Relaxed surfaces of CaNdNi4P4 (P4/mmm)

Miller indices refer to the conventional cell with roughly a = 3.9 Å, c = 9.5 Å. A slab's termination, or an adsorbate's site, needn't be the most stable one. Unless it was free, the lattice is the bulk crystal's, which may come from another functional.

A (103) slab (5 Ca, 5 Nd, 20 Ni and 20 P atoms), relaxed in r2SCAN:
50
Lattice="3.9145 0 0 0 15.0506 0 0 0 26.5953" pbc="T T F"
Ni 1.957 1.321 8.135
P 1.957 14.158 8.12
P 0 6.647 8.174
Ni 0 8.863 8.169
Nd 1.957 4.474 8.348
Ca 0 11.997 8.26
P 0 2.221 8.454
P 1.957 9.73 8.593
Ni 1.957 7.466 8.925
Ni 0 14.969 8.867
Ni 1.957 13.348 10.243
Ni 0 5.918 10.326
P 0 3.692 10.53
P 1.957 11.146 10.463
Nd 1.957 1.37 10.877
Ca 0 8.892 10.882
P 0 14.129 11.033
P 1.957 6.654 11.137
Ni 1.957 4.378 11.434
Ni 0 11.855 11.351
Ni 1.957 10.413 12.594
Ni 0 2.936 12.667
P 1.957 8.167 13.008
P 0 0.678 13.084
Ca 0 5.888 13.298
Nd 1.957 13.413 13.298
P 0 11.098 13.512
P 1.957 3.609 13.587
Ni 0 8.839 13.929
Ni 1.957 1.363 14.001
Ni 1.957 7.397 15.162
Ni 0 14.971 15.244
P 1.957 5.122 15.458
P 0 12.697 15.563
Ca 0 2.884 15.713
Nd 1.957 10.405 15.719
P 1.957 0.629 16.132
P 0 8.083 16.065
Ni 0 5.857 16.269
Ni 1.957 13.478 16.353
Ni 1.957 4.309 17.671
Ni 0 11.858 17.729
P 1.957 2.045 18.003
P 0 9.554 18.141
Nd 1.957 7.301 18.247
Ca 0 14.829 18.335
Ni 0 2.912 18.427
P 0 5.128 18.421
Ni 1.957 10.454 18.461
P 1.957 12.668 18.475

A (001) slab (4 Ca, 4 Nd, 16 Ni and 16 P atoms), relaxed in r2SCAN:
40
Lattice="3.9145 0 0 0 7.8289 0 0 0 34.347" pbc="T T F"
Ca 0 0 7.878
P 1.957 1.913 8.89
P 1.957 5.916 8.89
Ni 0 1.986 10.035
Ni 1.957 3.914 9.971
Ni 0 5.843 10.035
Ni 1.957 0 10.137
P 0 0 11.199
P 0 3.914 11.165
Nd 1.957 1.972 12.439
Nd 1.957 5.857 12.439
P 0 0 13.705
P 0 3.914 13.689
Ni 1.957 0 14.842
Ni 0 1.964 14.855
Ni 1.957 3.914 14.861
Ni 0 5.865 14.855
P 1.957 1.96 15.989
P 1.957 5.869 15.989
Ca 0 0 17.168
Ca 0 3.914 17.179
P 1.957 1.954 18.358
P 1.957 5.874 18.358
Ni 1.957 0 19.486
Ni 0 1.951 19.492
Ni 1.957 3.914 19.505
Ni 0 5.878 19.492
P 0 3.914 20.642
P 0 0 20.658
Nd 1.957 1.942 21.908
Nd 1.957 5.886 21.908
P 0 3.914 23.148
P 0 0 23.181
Ni 1.957 3.914 24.21
Ni 0 1.928 24.312
Ni 0 5.901 24.312
Ni 1.957 0 24.376
P 1.957 2.002 25.457
P 1.957 5.827 25.457
Ca 0 3.914 26.469

A (104) slab (6 Ca, 6 Nd, 24 Ni and 24 P atoms), relaxed in r2SCAN with the first 25 atoms held:
60
Lattice="3.9145 0 0 0 18.2697 0 0 0 27.6851" pbc="T T F"
P 1.957 5.926 11.833
Ca 0 8.205 11.826
P 1.957 10.485 11.819
Ni 1.957 12.754 11.794
Ni 1.957 3.657 11.857
Ni 0 11.076 12.802
P 0 13.353 12.79
Nd 1.957 15.663 12.834
Ni 0 1.979 12.866
P 0 17.973 12.878
P 1.957 2.571 13.849
Ca 0 4.85 13.843
P 1.957 7.13 13.836
Ni 1.957 9.399 13.811
Ni 1.957 0.302 13.874
Ni 0 7.721 14.819
P 0 9.998 14.807
Nd 1.957 12.308 14.851
P 0 14.618 14.895
Ni 0 16.894 14.883
Ni 1.957 6.044 15.828
Ca 0 1.495 15.859
P 1.957 3.775 15.853
Ni 1.957 15.217 15.891
P 1.957 17.486 15.866
P 1.957 17.082 7.836
Ca 0 15.009 7.867
Ni 1.957 1.021 8.102
P 0 1.876 8.524
Ni 0 17.83 8.665
Nd 1.957 4.113 8.782
P 0 6.301 8.868
Ni 0 8.497 9.159
Ni 1.957 7.01 9.738
P 1.957 9.296 9.706
P 1.957 13.783 9.723
Ca 0 11.544 9.777
Ni 1.957 16.037 9.873
P 0 16.711 10.735
Nd 1.957 0.736 10.823
Ni 0 14.401 10.784
P 0 3.078 10.862
Ni 0 5.316 10.912
Ni 0 4.399 16.767
P 0 6.635 16.827
Nd 1.957 8.967 16.853
Ni 0 13.582 16.913
P 0 11.305 17.014
Ni 1.957 2.665 17.942
Ni 1.957 11.988 17.889
P 1.957 14.198 17.901
P 1.957 0.377 17.961
Ca 0 16.379 17.985
Ni 0 1.178 18.518
P 0 3.374 18.8
Nd 1.957 5.544 18.897
Ni 0 10.113 19.015
P 0 7.801 19.162
Ni 1.957 8.63 19.598
P 1.957 10.804 19.728

A (102) slab (4 Ca, 4 Nd, 16 Ni and 16 P atoms), relaxed in r2SCAN with the first 12 atoms held:
40
Lattice="3.9145 0 0 0 12.2436 0 0 0 27.5311" pbc="T T F"
P 1.957 6.885 12.237
P 0 9.912 12.209
Ni 0 1.702 13.018
Ca 0 4.735 12.994
Ni 0 7.767 12.971
P 1.957 2.585 13.752
P 0 11.8 13.779
Ni 1.957 0.451 14.523
Ni 1.957 6.515 14.475
Nd 1.957 9.605 14.499
P 1.957 4.381 15.246
P 0 7.409 15.219
P 0 4.605 7.833
Nd 1.957 2.359 8.418
Ni 1.957 5.149 8.638
Ni 1.957 11.523 8.874
P 0 0.228 9.024
P 1.957 9.367 9.306
Ca 0 7.234 9.715
Ni 0 10.275 9.882
Ni 0 4.227 10.067
P 0 2.042 10.725
P 1.957 5.066 10.801
Ni 1.957 2.894 11.487
Ni 1.957 8.978 11.53
Nd 1.957 12.098 11.525
Ni 0 5.297 15.91
Ca 0 2.246 15.962
Ni 0 11.493 16.053
P 0 9.307 16.738
P 1.957 0.118 16.777
Ni 1.957 10.221 17.451
Ni 1.957 4.03 17.572
Nd 1.957 7.116 17.706
P 0 4.969 18.148
P 1.957 1.868 18.338
Ni 0 2.806 18.599
Ni 0 9.197 18.888
Ca 0 11.973 19.122
P 1.957 9.674 19.667
